Relaxed structures from a DFT study of the intrinsic stacking fault on (111) in a random zinc-blende Al0.25In0.75As alloy

They can include metastable forms and reference structures, such as a clean host or a free molecule. Learned potentials proposed many of the starting structures, and made any amorphous part.

The alloy (18 Al, 72 As and 54 In atoms), relaxed in r2SCAN:
144
Lattice="12.7204 -7.3442 0 0 14.6883 0 2.1201 1.224 20.7948" pbc="T T T"
In 12.722 -2.462 0.322
In 8.476 -2.437 0.379
In 6.304 1.184 0.397
In 10.654 1.257 0.433
In 8.543 4.905 0.445
In 2.078 8.643 0.439
In 6.328 8.604 0.428
In 10.678 8.561 0.412
Al 4.151 12.282 0.45
Al 2.136 1.133 0.494
In 4.209 4.827 0.475
Al 0.093 12.274 0.465
As 12.699 -2.465 2.947
As 4.107 12.297 2.934
As 8.48 -2.41 3.017
As 2.228 1.119 2.995
As 6.268 1.297 3.03
As 12.866 4.851 2.955
As 6.309 8.565 3.039
As 10.627 8.575 3.047
As 10.725 1.313 3.083
As 4.207 4.743 3.11
As 8.507 4.925 3.07
As 1.987 8.61 3.085
In 6.284 -1.2 3.838
Al 2.115 13.45 3.836
In 12.808 -4.914 3.89
In 10.632 -1.194 3.938
Al 4.211 2.38 3.863
In 8.478 2.444 3.905
Al 12.744 2.531 3.891
In 2.08 6.095 3.913
In 10.717 6.086 3.901
In 4.179 9.835 3.901
In 8.457 9.797 3.933
In 6.322 6.099 3.952
As 4.216 2.423 6.344
As 2.037 13.411 6.347
As 12.75 2.614 6.392
As 12.742 -4.778 6.537
As 6.341 -1.235 6.47
As 8.46 2.43 6.536
As 10.761 6.068 6.547
As 4.332 9.741 6.545
As 10.694 -1.287 6.577
As 1.995 6.065 6.552
As 6.337 6.23 6.589
As 8.379 9.716 6.576
In 10.673 1.256 7.342
Al 12.799 4.916 7.327
In 2.099 8.58 7.335
In 8.461 -2.46 7.415
Al 12.716 -2.457 7.369
In 2.121 1.181 7.369
In 6.297 1.213 7.413
In 4.202 4.855 7.377
In 8.516 4.927 7.36
Al 6.341 8.572 7.379
In 10.625 8.574 7.372
In 4.198 12.245 7.385
As 12.689 -2.474 9.84
As 12.923 4.98 9.842
As 6.324 8.571 9.858
As 2.235 1.115 10.039
As 10.633 1.281 9.976
As 4.225 4.673 10.024
As 8.504 4.903 9.984
As 2.134 8.526 9.97
As 10.611 8.596 10.002
As 4.241 12.374 10.04
As 8.308 -2.325 10.053
As 6.215 1.179 10.076
In 12.799 -4.911 10.832
In 10.583 -1.208 10.812
In 8.429 2.424 10.827
In 2.109 6.035 10.84
In 6.315 6.102 10.806
In 10.7 6.095 10.804
In 4.23 9.849 10.828
In 8.436 9.835 10.821
Al 6.275 -1.162 10.872
Al 4.194 2.356 10.903
In 12.782 2.522 10.85
Al 2.183 13.458 10.854
As 10.611 -1.179 13.437
As 6.238 -1.122 13.358
As 4.081 2.356 13.403
As 8.485 2.481 13.446
As 6.315 6.125 13.433
As 10.665 6.12 13.436
As 8.463 9.835 13.446
As 2.235 13.366 13.365
As 12.83 -4.847 13.469
As 12.872 2.51 13.488
As 2.096 5.952 13.483
As 4.132 9.825 13.466
Al 4.188 -0.01 14.203
In 10.638 -3.646 14.323
In 8.44 0.016 14.312
Al 2.118 3.626 14.312
In 6.264 3.623 14.261
In 4.168 7.334 14.338
In 8.486 7.342 14.274
In 12.837 7.332 14.277
Al 2.157 11.037 14.293
In 6.298 11.082 14.285
In 12.761 0.01 14.38
In 10.662 3.657 14.354
As 4.231 -0.006 16.689
As 1.989 3.716 16.803
As 2.14 10.879 16.784
As 6.308 3.672 16.887
As 8.476 7.348 16.896
As 12.756 7.303 16.904
As 6.388 11.051 16.91
As 10.704 -3.573 16.957
As 12.721 0.005 17.041
As 8.602 0.093 16.954
As 10.637 3.529 16.986
As 4.09 7.382 16.973
Al 12.738 -2.406 17.716
In 8.491 4.861 17.75
Al 2.069 8.573 17.725
In 10.633 8.599 17.748
In 4.205 12.251 17.737
In 8.51 -2.385 17.82
In 2.158 1.243 17.77
In 6.338 1.195 17.76
Al 10.655 1.201 17.792
In 12.787 4.831 17.788
In 4.153 4.87 17.784
In 6.306 8.566 17.775
As 12.712 -2.471 20.184
As 2.14 8.588 20.194
As 10.618 1.263 20.266
As 8.316 -2.341 20.448
As 6.232 1.147 20.415
As 2.264 1.156 20.441
As 4.233 4.682 20.419
As 8.506 4.894 20.367
As 12.911 4.994 20.424
As 6.314 8.543 20.405
As 10.612 8.602 20.367
As 4.236 12.379 20.394

The alloy (18 Al, 72 As and 54 In atoms), relaxed in r2SCAN:
144
Lattice="12.7204 -7.3442 0 0 14.6883 0 -2.1201 1.224 20.7963" pbc="T T T"
In 8.468 -2.437 0.348
In 10.67 -6.134 0.381
In 6.307 1.179 0.44
In 10.646 1.258 0.435
In -0.002 4.888 0.35
In 8.539 4.897 0.38
In 2.076 8.643 0.396
Al 2.14 1.136 0.481
In 4.204 4.826 0.491
In 6.326 8.601 0.479
Al 0.088 12.27 0.485
Al 4.158 12.282 0.456
As 4.125 12.299 2.942
As 10.619 -6.124 3.01
As 8.475 -2.409 2.975
As 2.243 1.123 2.971
As -0.013 4.887 2.985
As 8.513 4.915 2.99
As 1.985 8.607 3.028
As 0.139 12.186 2.989
As 6.284 1.289 3.086
As 10.721 1.31 3.086
As 4.213 4.748 3.13
As 6.315 8.567 3.105
Al 2.127 -1.228 3.813
In 0.082 2.402 3.839
In 8.49 -4.866 3.93
In 6.307 -1.222 3.887
In 10.604 -1.199 3.93
Al 4.209 2.382 3.884
In 8.498 2.48 3.924
In 2.095 6.127 3.927
In 6.367 6.066 3.949
In 10.679 6.084 3.88
Al 0.037 9.837 3.891
In 4.143 9.832 3.903
As 2.106 13.469 6.305
As 4.218 2.424 6.37
As 0.1 9.744 6.395
As 6.44 -1.3 6.537
As -0.003 2.438 6.471
As 10.527 6.063 6.522
As 4.127 9.731 6.55
As 8.491 -4.777 6.572
As 10.481 -1.278 6.564
As 8.512 2.595 6.565
As 6.509 6.065 6.586
As 2.097 6.237 6.569
In 6.382 1.235 7.328
In 10.631 1.235 7.349
In 4.258 4.896 7.33
Al 2.087 8.587 7.332
Al 8.464 -2.448 7.37
In 2.107 1.194 7.383
In -0.028 4.886 7.414
Al 8.54 4.916 7.411
In 10.599 8.546 7.428
In 6.36 8.581 7.38
In 0.018 12.226 7.355
In 4.191 12.247 7.367
As 8.445 -2.46 9.842
As 2.072 8.575 9.821
As 8.667 4.989 9.904
As 4.055 -2.322 10.014
As 10.639 1.187 9.982
As 6.366 1.278 9.963
As 4.251 4.881 9.961
As 6.358 8.6 10.009
As 0.022 12.368 10.02
As 1.987 1.164 10.053
As -0.016 4.685 10.051
As 10.707 8.472 10.084
In 8.543 -4.897 10.844
In 6.324 -1.208 10.8
In 4.177 2.417 10.846
In 8.534 2.506 10.834
In 2.081 6.112 10.796
In 6.428 6.097 10.813
In 4.178 9.842 10.799
In 0.006 9.856 10.842
In 10.587 -1.302 10.856
Al 2.041 -1.167 10.872
Al -0.033 2.356 10.898
Al 10.678 6.113 10.857
As 6.363 -1.179 13.426
As 2.001 -1.122 13.358
As -0.152 2.355 13.4
As 10.727 6.018 13.368
As 2.078 6.132 13.425
As 6.414 6.123 13.442
As 4.216 9.839 13.43
As 8.585 -4.843 13.478
As 10.572 -1.391 13.495
As 4.242 2.484 13.46
As 8.63 2.502 13.477
As -0.102 9.826 13.475
Al -0.045 14.68 14.207
Al 10.602 -3.721 14.313
In 6.39 -3.643 14.32
In 4.2 0.015 14.317
In 2.021 3.632 14.264
Al 10.637 3.688 14.289
In -0.069 7.333 14.34
In 8.599 7.33 14.268
In 4.241 7.351 14.277
In 2.06 11.084 14.292
In 8.511 0.009 14.38
In 6.426 3.658 14.351
As 0.002 -0.002 16.692
As 10.476 -3.631 16.805
As 10.629 3.531 16.78
As 2.064 3.674 16.889
As 4.239 7.344 16.898
As 8.518 7.304 16.898
As 2.149 11.049 16.916
As 6.467 -3.568 16.953
As 8.478 0.005 17.039
As 4.367 0.087 16.959
As 6.401 3.532 16.983
As -0.143 7.385 16.977
Al 8.504 -2.405 17.713
Al 10.547 1.224 17.722
In 4.247 4.853 17.75
In 6.391 8.605 17.738
In -0.033 12.256 17.739
In 10.643 -6.107 17.77
In 4.27 -2.392 17.825
In 2.11 1.197 17.767
Al 6.414 1.206 17.793
In 8.556 4.83 17.777
In -0.087 4.876 17.791
In 2.077 8.564 17.784
As 8.476 -2.467 20.182
As 10.607 1.239 20.19
As 6.369 1.271 20.266
As -1.975 1.149 20.443
As 2.001 1.148 20.422
As -0.015 4.69 20.427
As 4.249 4.879 20.368
As 8.678 4.989 20.412
As 2.083 8.54 20.414
As 6.354 8.607 20.355
As -0.006 12.388 20.398
As 4.07 12.332 20.452

The alloy (18 Al, 72 As and 54 In atoms), relaxed in r2SCAN:
144
Lattice="12.7204 -7.3442 0 0 14.6883 0 0 -2.4481 20.7944" pbc="T T T"
In 10.676 -6.133 0.362
In 12.718 -2.465 0.369
Al 4.155 -2.405 0.433
In 8.473 -2.438 0.39
In 6.303 1.187 0.445
In 10.644 1.256 0.381
In 4.205 4.821 0.449
In 8.543 4.895 0.448
In 2.07 8.637 0.417
Al 2.141 1.138 0.502
In 6.332 8.597 0.46
Al 0.088 12.268 0.484
As 4.115 -2.38 2.905
As 10.623 -6.116 2.981
As 12.706 -2.461 3.008
As 8.484 -2.404 3.03
As 2.238 1.133 3.005
As 10.721 1.318 3.014
As 0.134 12.188 2.988
As 6.274 1.305 3.092
As 4.207 4.741 3.074
As 8.507 4.916 3.074
As 1.974 8.604 3.059
As 6.316 8.564 3.081
Al 2.126 -1.236 3.812
In 8.493 -4.893 3.93
In 6.281 -1.213 3.865
In 10.626 -1.149 3.934
In 0.062 2.399 3.881
Al 4.208 2.411 3.907
In 8.519 2.441 3.93
In 2.116 6.107 3.924
In 10.697 6.114 3.899
Al 0.001 9.838 3.878
In 4.153 9.848 3.853
In 6.312 6.073 3.95
As 2.106 -1.239 6.303
As 12.629 2.41 6.379
As 4.21 2.55 6.409
As 12.616 -4.956 6.526
As 6.337 -1.247 6.504
As 10.62 6.237 6.544
As 4.221 9.808 6.482
As 8.578 -4.959 6.573
As 10.64 -1.072 6.572
As 8.625 2.388 6.57
As 6.255 6.04 6.588
As 2.218 6.064 6.564
In 2.108 1.189 7.338
In 6.357 1.256 7.32
Al 4.224 4.864 7.344
Al 10.607 -6.125 7.356
In 4.176 -2.435 7.416
In 8.524 -2.43 7.377
Al 10.673 1.264 7.377
In 0.011 4.878 7.381
In 8.502 4.898 7.379
In 2.082 8.581 7.382
In 6.339 8.561 7.408
In 0.015 12.219 7.367
As 10.573 -6.139 9.831
As 4.206 4.873 9.83
As 10.799 1.322 9.88
As 8.494 -2.397 10.004
As 2.115 1.002 9.993
As 6.371 1.231 9.953
As 0.023 4.842 10.006
As 8.494 4.929 10.008
As 2.121 8.697 10.04
As 6.184 8.685 10.048
As 0.123 12.14 10.038
As 4.092 -2.491 10.076
In 8.46 -4.892 10.817
In 6.295 -1.237 10.834
In 10.659 -1.153 10.847
In 0 2.346 10.846
In 4.194 2.422 10.811
In 8.56 2.427 10.803
In 10.685 6.112 10.827
In 2.127 6.169 10.825
In 6.307 6.154 10.808
Al 2.078 -1.307 10.899
Al 0.071 9.794 10.864
Al 4.154 9.852 10.867
As 8.489 -4.858 13.44
As 1.961 -1.312 13.401
As 8.537 2.446 13.436
As 4.193 2.45 13.433
As 6.338 6.159 13.438
As 0.12 9.697 13.372
As 4.118 9.895 13.354
As 12.698 -5.07 13.487
As 6.361 -1.185 13.452
As 10.753 -1.164 13.486
As 2.02 6.154 13.464
As 10.71 6.171 13.465
Al 2.073 11.011 14.204
Al 12.717 -7.393 14.318
In 6.319 -3.656 14.307
In 4.14 -0.047 14.27
In 2.049 3.664 14.336
In 6.361 3.67 14.275
In 10.714 3.661 14.269
Al 0.041 7.363 14.29
In 4.18 7.413 14.288
In 8.516 7.364 14.323
In 10.639 -3.663 14.376
In 8.544 -0.016 14.354
As 2.122 11.017 16.69
As 12.587 -7.3 16.807
As 0.024 7.207 16.782
As 4.185 0.009 16.895
As 10.637 3.641 16.897
As 6.353 3.674 16.896
As 4.27 7.386 16.913
As 10.598 -3.662 17.036
As 6.48 -3.58 16.95
As 8.521 -0.141 16.985
As 1.976 3.714 16.97
As 8.588 7.443 16.959
Al 10.62 -6.07 17.717
Al 12.67 -2.448 17.719
In 8.507 4.925 17.745
In 2.084 8.585 17.737
In 4.226 -2.467 17.767
Al 8.527 -2.471 17.79
In 2.026 1.204 17.787
In 6.375 1.185 17.752
In 10.671 1.169 17.775
In 4.191 4.902 17.777
In 6.396 8.631 17.824
In 0.046 12.256 17.771
As 10.593 -6.133 20.186
As 0.016 4.898 20.186
As 8.477 -2.414 20.265
As 4.118 -2.519 20.421
As 2.098 1.01 20.421
As 6.388 1.21 20.37
As 10.791 1.328 20.411
As 4.198 4.872 20.407
As 8.481 4.918 20.362
As 2.111 8.707 20.395
As 0.154 12.163 20.444
As 6.199 8.663 20.452

The alloy (18 Al, 72 As and 54 In atoms), relaxed in r2SCAN:
144
Lattice="12.7204 -7.3442 0 0 14.6883 0 -2.1201 1.224 20.7942" pbc="T T T"
In 10.68 -6.136 0.373
In 8.473 -2.439 0.359
In 6.309 1.186 0.434
In 10.648 1.247 0.42
In 0.01 4.883 0.353
In 8.532 4.899 0.428
In 2.068 8.649 0.437
Al 2.137 1.138 0.489
In 4.21 4.824 0.468
In 6.335 8.608 0.466
Al 0.089 12.268 0.467
Al 4.153 12.277 0.457
As 4.108 12.293 2.942
As 10.631 -6.129 2.999
As 8.473 -2.411 2.992
As 2.229 1.134 2.987
As 0.007 4.888 2.988
As 8.488 4.921 3.049
As 0.134 12.189 2.962
As 6.278 1.303 3.078
As 10.712 1.291 3.066
As 4.215 4.747 3.1
As 1.965 8.623 3.081
As 6.324 8.589 3.087
In 6.288 -1.209 3.849
Al 2.11 13.463 3.805
In 8.51 -4.878 3.926
In 10.62 -1.213 3.922
In 0.069 2.412 3.865
Al 4.206 2.394 3.879
In 8.506 2.457 3.921
In 2.122 6.124 3.926
In 6.32 6.105 3.949
In 10.69 6.081 3.867
In 4.154 9.829 3.91
Al -0.014 9.861 3.891
As 2.081 13.468 6.286
As 4.214 2.447 6.358
As -0.13 9.871 6.386
As 10.633 -1.371 6.55
As 6.36 -1.239 6.478
As -0.084 2.477 6.5
As 10.613 6 6.5
As 8.63 -4.861 6.561
As 8.595 2.505 6.554
As 2.219 6.195 6.562
As 6.272 6.214 6.58
As 4.218 9.697 6.551
In 4.186 -0.016 7.304
In 6.351 3.68 7.329
Al 10.614 3.696 7.34
In -0.005 7.391 7.332
In 2.065 11.041 7.329
Al 10.652 -3.703 7.374
In 8.521 -0.013 7.367
In 2.092 3.676 7.378
In 8.528 7.325 7.412
Al 4.235 7.363 7.372
In 6.392 10.975 7.367
In -0.011 14.673 7.398
As 10.611 3.834 9.833
As 4.239 7.348 9.849
As 10.753 -3.76 9.86
As 6.422 -3.702 9.991
As 4.075 -0.084 9.958
As 8.487 -0.003 9.997
As 1.968 3.579 10.026
As 6.318 3.62 9.962
As -0.026 7.418 9.968
As 2.096 11.197 9.987
As 8.643 7.253 10.056
As -0.003 14.686 10.076
In 8.594 -4.921 10.844
In 10.621 -1.3 10.843
In 6.305 -1.214 10.828
Al -0.043 2.379 10.849
In 4.17 2.394 10.84
In 8.545 2.499 10.826
In 2.096 6.11 10.796
In 6.379 6.108 10.811
Al 10.685 6.1 10.846
In 4.214 9.822 10.799
In -0.036 9.897 10.839
Al 2.049 -1.173 10.854
As 2.009 -1.118 13.35
As -0.165 2.357 13.369
As 10.735 6.008 13.368
As 2.086 6.119 13.432
As 6.392 6.138 13.448
As 4.224 9.833 13.436
As 8.597 -4.85 13.483
As 10.589 -1.4 13.489
As 6.353 -1.172 13.457
As 4.243 2.476 13.46
As 8.641 2.504 13.475
As -0.121 9.834 13.477
Al -0.042 14.682 14.19
Al 10.607 -3.723 14.316
In 6.397 -3.647 14.322
In 4.193 0.017 14.341
In 2.015 3.618 14.256
In 6.427 3.661 14.335
Al 10.632 3.692 14.31
In -0.06 7.335 14.332
In 8.598 7.32 14.259
In 4.228 7.355 14.309
In 2.059 11.084 14.275
In 8.523 0.007 14.372
As 0.002 0.001 16.68
As 10.474 -3.629 16.804
As 10.619 3.537 16.797
As 2.061 3.67 16.884
As 8.515 7.3 16.892
As 4.227 7.351 16.923
As 2.148 11.052 16.903
As 6.469 -3.571 16.958
As 8.482 0.007 17.034
As 4.357 0.092 16.975
As 6.4 3.531 16.97
As -0.143 7.389 16.97
Al 8.505 -2.402 17.715
Al 10.551 1.225 17.724
In 4.249 4.85 17.74
In 6.394 8.6 17.744
In -0.032 12.258 17.731
In 10.643 -6.108 17.759
In 4.27 -2.392 17.821
In 2.098 1.2 17.779
Al 6.415 1.205 17.787
In 8.543 4.834 17.79
In -0.087 4.878 17.782
In 2.063 8.578 17.799
As 8.484 -2.465 20.184
As 10.62 1.235 20.194
As 6.369 1.265 20.261
As 4.072 -2.35 20.448
As -1.968 1.147 20.43
As 1.999 1.147 20.433
As -0.009 4.685 20.415
As 4.261 4.88 20.358
As 8.666 4.989 20.424
As 2.076 8.551 20.43
As 6.363 8.599 20.361
As -0.004 12.381 20.391

The alloy (18 Al, 72 As and 54 In atoms), relaxed in r2SCAN:
144
Lattice="12.7204 -7.3442 0 0 14.6883 0 0 -2.4481 20.7937" pbc="T T T"
In 10.679 -6.137 0.398
Al 4.156 -2.41 0.445
In 8.472 -2.433 0.358
In 6.31 1.189 0.439
In 10.642 1.253 0.418
In 0.008 4.887 0.355
In 8.53 4.904 0.438
In 2.069 8.651 0.418
Al 2.136 1.139 0.499
In 4.205 4.825 0.464
In 6.331 8.612 0.462
Al 0.085 12.273 0.465
As 4.119 -2.401 2.925
As 10.63 -6.142 3.028
As 8.478 -2.405 2.991
As 2.227 1.126 2.999
As 0.012 4.887 2.991
As 0.133 12.19 2.959
As 6.286 1.295 3.084
As 10.712 1.296 3.063
As 4.208 4.736 3.096
As 8.479 4.92 3.061
As 1.967 8.622 3.058
As 6.323 8.585 3.082
Al 2.123 -1.243 3.799
In 8.502 -4.87 3.923
In 6.289 -1.217 3.859
In 10.628 -1.205 3.92
In 0.067 2.416 3.881
Al 4.211 2.382 3.879
In 8.508 2.457 3.936
Al 12.715 2.518 3.871
In 2.127 6.134 3.921
In 6.301 6.102 3.949
In 10.686 6.06 3.896
In 4.15 9.827 3.889
As 2.108 -1.261 6.277
As 4.224 2.435 6.354
As 12.608 2.529 6.359
As 12.636 -4.85 6.52
As 10.643 -1.35 6.547
As 6.351 -1.246 6.491
As 10.604 5.971 6.537
As 4.205 9.704 6.525
As 8.605 -4.835 6.557
As 8.597 2.508 6.573
As 2.227 6.226 6.556
As 6.24 6.219 6.581
In 0.019 -0.032 7.321
In 4.178 -0.022 7.326
In 2.118 3.706 7.34
In 6.347 3.687 7.337
In 0.006 7.414 7.335
In 6.352 -3.719 7.394
Al 10.63 -3.678 7.367
In 8.515 -0.018 7.362
Al 10.648 3.645 7.372
In 8.503 7.338 7.36
Al 4.226 7.402 7.402
In 2.065 11.011 7.376
As 10.623 -3.671 9.85
As 10.771 3.58 9.879
As 4.227 7.522 9.898
As 6.217 -3.761 10.027
As 0.156 -0.087 9.961
As 4.061 -0.097 9.986
As 8.445 -0.046 9.987
As 2.111 3.727 9.973
As 6.346 3.655 9.971
As 8.543 7.311 9.986
As -0.001 7.527 9.973
As 2.097 11.028 10.062
In 8.477 -4.883 10.816
In 6.273 -1.258 10.828
In 10.648 -1.21 10.836
In 0.006 2.4 10.836
In 4.198 2.402 10.846
In 8.547 2.45 10.8
In 10.701 6.057 10.818
In 2.116 6.219 10.822
In 6.326 6.165 10.803
Al 4.159 9.829 10.828
Al 2.085 -1.3 10.879
Al 0.059 9.817 10.857
As 4.116 9.889 13.331
As 8.492 -4.841 13.446
As 1.967 -1.317 13.391
As 8.537 2.468 13.44
As 6.342 6.174 13.439
As 0.12 9.703 13.374
As 12.697 -5.062 13.483
As 6.358 -1.186 13.451
As 10.758 -1.191 13.481
As 4.2 2.437 13.472
As 10.712 6.149 13.463
As 2.012 6.16 13.466
Al 2.077 11.008 14.197
In 6.311 -3.657 14.305
Al -0.001 -0.052 14.296
In 4.14 -0.061 14.289
In 8.549 -0.012 14.326
In 2.05 3.666 14.337
In 6.363 3.684 14.288
In 10.717 3.655 14.297
Al 0.033 7.364 14.284
In 4.178 7.414 14.285
In 8.526 7.371 14.312
In 10.643 -3.672 14.403
As 2.125 11.015 16.685
As 12.591 -7.301 16.791
As 0.017 7.207 16.779
As 6.478 -3.583 16.949
As 4.184 -0.005 16.909
As 10.638 3.631 16.919
As 6.356 3.679 16.909
As 4.267 7.38 16.909
As 8.52 -0.141 16.963
As 1.974 3.716 16.974
As 8.593 7.444 16.951
As 10.6 -3.67 17.055
Al 10.625 -6.081 17.724
Al 12.669 -2.444 17.724
In 6.376 1.183 17.745
In 2.082 8.583 17.728
In 4.225 -2.48 17.782
Al 8.527 -2.467 17.781
In 2.026 1.203 17.782
In 10.665 1.156 17.788
In 4.189 4.899 17.788
In 8.511 4.932 17.753
In 6.394 8.627 17.811
In 0.049 12.26 17.764
As 10.602 -6.141 20.195
As 0.013 4.912 20.192
As 8.483 -2.403 20.255
As 4.119 -2.52 20.436
As 2.104 1.013 20.416
As 6.381 1.213 20.363
As 10.782 1.322 20.424
As 4.197 4.879 20.419
As 8.482 4.933 20.37
As 2.112 8.716 20.385
As 6.195 8.669 20.438
As 0.15 12.171 20.436

The alloy (18 Al, 72 As and 54 In atoms), relaxed in r2SCAN:
144
Lattice="12.7204 -7.3442 0 0 14.6883 0 2.1201 1.224 20.795" pbc="T T T"
In 12.726 -2.463 0.359
In 8.469 -2.44 0.356
In 6.308 1.185 0.414
In 10.639 1.25 0.423
In 8.531 4.897 0.441
In 2.067 8.648 0.43
In 10.675 8.551 0.398
Al 4.151 12.275 0.443
Al 2.132 1.138 0.485
In 4.204 4.822 0.456
In 6.331 8.607 0.464
Al 0.086 12.271 0.475
As 4.114 12.286 2.924
As 12.724 -2.455 2.995
As 8.476 -2.405 2.988
As 2.226 1.135 2.981
As 12.861 4.851 2.974
As 10.632 8.559 3.029
As 6.286 1.299 3.053
As 10.708 1.3 3.068
As 4.211 4.738 3.087
As 8.492 4.917 3.064
As 1.975 8.627 3.073
As 6.329 8.577 3.085
In 6.283 -1.208 3.83
Al 2.131 13.466 3.8
In 12.794 -4.927 3.891
In 10.618 -1.201 3.928
Al 4.215 2.38 3.851
In 8.494 2.453 3.938
Al 12.713 2.515 3.881
In 2.125 6.127 3.91
In 6.311 6.088 3.948
In 10.692 6.077 3.898
In 4.168 9.828 3.906
In 8.499 9.821 3.929
As 4.228 2.419 6.322
As 2.129 13.473 6.28
As 12.594 2.517 6.371
As 12.647 -4.855 6.534
As 6.337 -1.234 6.457
As 10.608 5.99 6.538
As 2.222 6.2 6.542
As 4.231 9.701 6.548
As 10.619 -1.349 6.557
As 8.559 2.495 6.576
As 6.247 6.191 6.579
As 8.601 9.852 6.564
In 12.726 0.042 7.333
In 2.149 3.68 7.341
Al 10.605 3.654 7.329
In 2.071 11.039 7.297
Al 10.635 -3.685 7.363
In 4.208 -0.001 7.375
In 8.479 -0.029 7.386
In 6.309 3.664 7.374
In 8.492 7.338 7.367
In 12.75 7.312 7.363
Al 4.226 7.372 7.37
In 6.371 11.012 7.412
As 10.668 -3.698 9.839
As 10.583 3.625 9.812
As 4.219 7.406 9.847
As 2.112 11.197 9.944
As 8.328 -0.09 10.021
As 12.733 0.025 9.97
As 2.274 3.587 9.976
As 6.186 3.566 10.024
As 8.486 7.336 9.995
As 12.895 7.258 10.018
As 4.218 0.002 10.063
As 6.349 11.182 10.051
In 12.797 -4.92 10.824
In 10.576 -1.238 10.804
In 8.439 2.425 10.789
In 12.749 2.508 10.844
In 2.151 6.081 10.833
In 6.299 6.097 10.803
In 10.66 6.075 10.8
In 8.5 9.845 10.818
In 4.204 9.86 10.824
Al 6.277 -1.17 10.864
Al 4.202 2.363 10.891
Al 2.198 13.473 10.883
As 10.606 -1.188 13.438
As 6.24 -1.112 13.358
As 4.085 2.352 13.4
As 8.498 2.493 13.421
As 6.309 6.123 13.438
As 10.649 6.118 13.439
As 2.254 13.365 13.395
As 12.821 -4.852 13.468
As 12.866 2.501 13.487
As 2.113 5.958 13.481
As 4.12 9.82 13.468
As 8.487 9.848 13.45
Al 4.199 -0.005 14.219
In 8.445 0.027 14.302
Al 2.118 3.624 14.296
In 6.271 3.62 14.256
In 12.833 7.326 14.271
In 8.478 7.35 14.273
Al 2.151 11.031 14.3
In 6.298 11.082 14.263
In 10.649 -3.643 14.354
In 12.762 0.001 14.372
In 10.665 3.658 14.359
In 4.173 7.337 14.358
As 4.242 0 16.701
As 1.989 3.716 16.791
As 2.138 10.876 16.791
As 8.603 0.095 16.946
As 6.31 3.671 16.883
As 12.754 7.303 16.901
As 8.473 7.352 16.897
As 6.386 11.052 16.894
As 10.713 -3.572 16.981
As 12.723 0.003 17.035
As 10.641 3.532 16.986
As 4.097 7.389 16.989
Al 12.75 -2.403 17.726
In 8.49 4.861 17.742
Al 2.067 8.569 17.731
In 4.205 12.252 17.733
In 8.505 -2.385 17.81
In 2.159 1.242 17.765
In 6.348 1.199 17.773
Al 10.655 1.2 17.783
In 12.789 4.835 17.793
In 4.151 4.87 17.775
In 6.313 8.577 17.79
In 10.63 8.596 17.754
As 12.721 -2.47 20.195
As 2.131 8.579 20.201
As 10.607 1.261 20.253
As 8.309 -2.352 20.439
As 2.263 1.149 20.437
As 6.235 1.147 20.427
As 4.222 4.683 20.409
As 8.499 4.886 20.358
As 12.904 4.991 20.43
As 6.315 8.55 20.421
As 10.6 8.597 20.372
As 4.229 12.381 20.39
